Relaxed structures from a DFT study of an adatom of Au on the Se face on free-standing monolayer MoSSe (Janus 2H)

They can include metastable forms and reference structures, such as a clean host or a free molecule. Learned potentials proposed many of the starting structures, and made any amorphous part.

A slab (AuMo36S36Se36, net moment 1 μB), relaxed in rev-vdW-DF2:
109
Lattice="19.416 0 0 -9.708 16.8147 0 0 0 19" pbc="T T F"
Au 9.643 14.954 6.797
Se 0 1.873 8.942
Se -6.468 13.076 8.942
Se 6.468 13.075 8.942
Se 9.707 13.072 8.942
Se -8.084 15.884 8.943
Se 8.086 15.882 8.941
Se 3.241 1.87 8.956
Se 6.474 1.87 8.961
Se 9.707 1.87 8.962
Se 12.941 1.87 8.961
Se 16.174 1.871 8.955
Se -1.62 4.671 8.953
Se 1.619 4.672 8.953
Se 4.856 4.671 8.958
Se 8.09 4.67 8.962
Se 11.324 4.67 8.962
Se 14.559 4.672 8.958
Se -3.237 7.473 8.955
Se 0 7.473 8.953
Se 3.237 7.473 8.955
Se 6.472 7.471 8.958
Se 9.707 7.471 8.962
Se 12.943 7.471 8.958
Se -4.855 10.274 8.954
Se -1.618 10.276 8.953
Se 1.618 10.276 8.953
Se 4.854 10.274 8.954
Se 8.091 10.27 8.957
Se 11.325 10.27 8.957
Se -3.235 13.079 8.954
Se -0.001 13.079 8.955
Se 3.235 13.079 8.953
Se -4.85 15.884 8.956
Se -1.617 15.882 8.958
Se 1.616 15.882 8.957
Se 4.848 15.884 8.956
Mo 0 -0.001 10.644
Mo -8.092 14.013 10.644
Mo 8.091 14.013 10.645
Mo 3.246 0.006 10.671
Mo 6.474 0 10.667
Mo 9.707 0 10.667
Mo 12.941 0 10.666
Mo 16.169 0.006 10.671
Mo -1.618 2.8 10.657
Mo 1.617 2.8 10.658
Mo 4.854 2.805 10.667
Mo 8.09 2.803 10.669
Mo 11.325 2.803 10.669
Mo 14.56 2.805 10.666
Mo -3.237 5.605 10.662
Mo 0 5.605 10.659
Mo 3.236 5.605 10.663
Mo 6.471 5.605 10.667
Mo 9.708 5.604 10.67
Mo 12.944 5.605 10.667
Mo -4.855 8.407 10.663
Mo -1.618 8.407 10.66
Mo 1.617 8.407 10.66
Mo 4.854 8.407 10.663
Mo 8.088 8.405 10.667
Mo 11.327 8.405 10.667
Mo -6.474 11.212 10.658
Mo -3.236 11.21 10.66
Mo 0 11.21 10.66
Mo 3.236 11.21 10.66
Mo 6.473 11.212 10.658
Mo 9.708 11.198 10.672
Mo -4.857 14.013 10.658
Mo -1.618 14.013 10.662
Mo 1.618 14.013 10.662
Mo 4.856 14.013 10.657
S -0.001 1.862 12.187
S 3.234 1.872 12.2
S 6.471 1.868 12.201
S 9.708 1.867 12.202
S 12.944 1.868 12.2
S 16.18 1.872 12.199
S -1.617 4.668 12.192
S 1.616 4.668 12.193
S 4.852 4.673 12.2
S 8.089 4.671 12.203
S 11.327 4.671 12.202
S 14.563 4.673 12.199
S -3.235 7.474 12.195
S 0 7.473 12.194
S 3.234 7.474 12.196
S 6.469 7.474 12.2
S 9.708 7.474 12.202
S 12.946 7.474 12.2
S -4.856 10.278 12.193
S -1.619 10.276 12.194
S 1.618 10.276 12.194
S 4.855 10.279 12.193
S 8.086 10.275 12.2
S 11.329 10.275 12.2
S -6.478 13.082 12.187
S -3.239 13.078 12.193
S 0 13.077 12.195
S 3.239 13.078 12.193
S 6.477 13.082 12.187
S 9.708 13.082 12.184
S -8.093 15.879 12.184
S -4.852 15.878 12.2
S -1.617 15.878 12.2
S 1.617 15.878 12.199
S 4.851 15.879 12.199
S 8.092 15.879 12.183

A slab (AuMo36S36Se36, charge -1), relaxed in rev-vdW-DF2:
109
Lattice="19.416 0 0 -9.708 16.8147 0 0 0 19" pbc="T T F"
Au 9.71 14.947 6.733
Se 0 1.876 8.986
Se 3.24 1.862 9.017
Se 6.472 1.868 9.028
Se 9.708 1.87 9.028
Se 12.944 1.868 9.028
Se 16.175 1.862 9.016
Se -1.62 4.67 9.012
Se 1.62 4.67 9.012
Se 4.856 4.668 9.021
Se 8.091 4.67 9.028
Se 11.325 4.67 9.028
Se 14.56 4.669 9.021
Se -3.238 7.472 9.015
Se 0 7.474 9.01
Se 3.238 7.472 9.015
Se 6.475 7.473 9.021
Se 9.708 7.473 9.027
Se 12.941 7.473 9.021
Se -4.856 10.275 9.012
Se -1.618 10.275 9.011
Se 1.617 10.275 9.01
Se 4.856 10.275 9.012
Se 8.098 10.275 9.016
Se 11.318 10.275 9.016
Se -6.465 13.074 8.986
Se -3.236 13.08 9.012
Se 0 13.08 9.016
Se 3.236 13.08 9.012
Se 6.465 13.074 8.985
Se 9.708 13.071 8.956
Se -8.084 15.884 8.956
Se -4.857 15.888 9.017
Se -1.619 15.883 9.022
Se 1.619 15.883 9.022
Se 4.857 15.888 9.016
Se 8.084 15.884 8.956
Mo 3.237 0.001 10.739
Mo 16.179 0.001 10.739
Mo 1.618 2.799 10.713
Mo 4.852 2.804 10.73
Mo 8.089 2.802 10.735
Mo 11.327 2.802 10.735
Mo 14.564 2.804 10.73
Mo 17.798 2.799 10.712
Mo -3.234 5.605 10.723
Mo 0 5.606 10.716
Mo 3.234 5.605 10.723
Mo 6.47 5.606 10.731
Mo 9.708 5.606 10.735
Mo 12.946 5.606 10.731
Mo -4.853 8.409 10.723
Mo -1.617 8.408 10.718
Mo 1.617 8.408 10.718
Mo 4.853 8.409 10.723
Mo 8.088 8.409 10.73
Mo 11.328 8.409 10.73
Mo -3.235 11.209 10.716
Mo 0 11.209 10.718
Mo 3.235 11.209 10.716
Mo 6.475 11.212 10.712
Mo 9.708 11.208 10.739
Mo 12.941 11.212 10.712
Mo -4.857 14.014 10.713
Mo -1.619 14.01 10.723
Mo 1.619 14.01 10.723
Mo 4.857 14.014 10.712
Mo 8.101 14.019 10.672
Mo 11.315 14.019 10.672
Mo -3.236 16.812 10.731
Mo 0 16.812 10.731
Mo 3.236 16.812 10.73
Mo 9.708 16.802 10.672
S 0 1.847 12.229
S -1.613 4.665 12.25
S 1.613 4.665 12.25
S -4.856 10.283 12.25
S 4.856 10.283 12.249
S -6.491 13.089 12.229
S -3.243 13.076 12.25
S 3.243 13.076 12.25
S 6.49 13.089 12.229
S 9.708 13.098 12.229
S -8.107 15.871 12.23
S 8.107 15.871 12.229
S 3.227 1.871 12.26
S 6.468 1.866 12.264
S 9.708 1.865 12.267
S 12.948 1.866 12.264
S 16.189 1.871 12.26
S 4.848 4.673 12.262
S 8.087 4.672 12.267
S 11.329 4.672 12.266
S 14.567 4.673 12.262
S -3.233 7.475 12.255
S 0 7.473 12.251
S 3.233 7.475 12.255
S 6.467 7.477 12.261
S 9.708 7.478 12.264
S 12.949 7.477 12.262
S -1.618 10.276 12.251
S 1.618 10.276 12.251
S 8.083 10.282 12.259
S 11.332 10.282 12.259
S 0 13.074 12.255
S -4.856 15.872 12.26
S -1.619 15.874 12.262
S 1.619 15.874 12.262
S 4.856 15.872 12.259
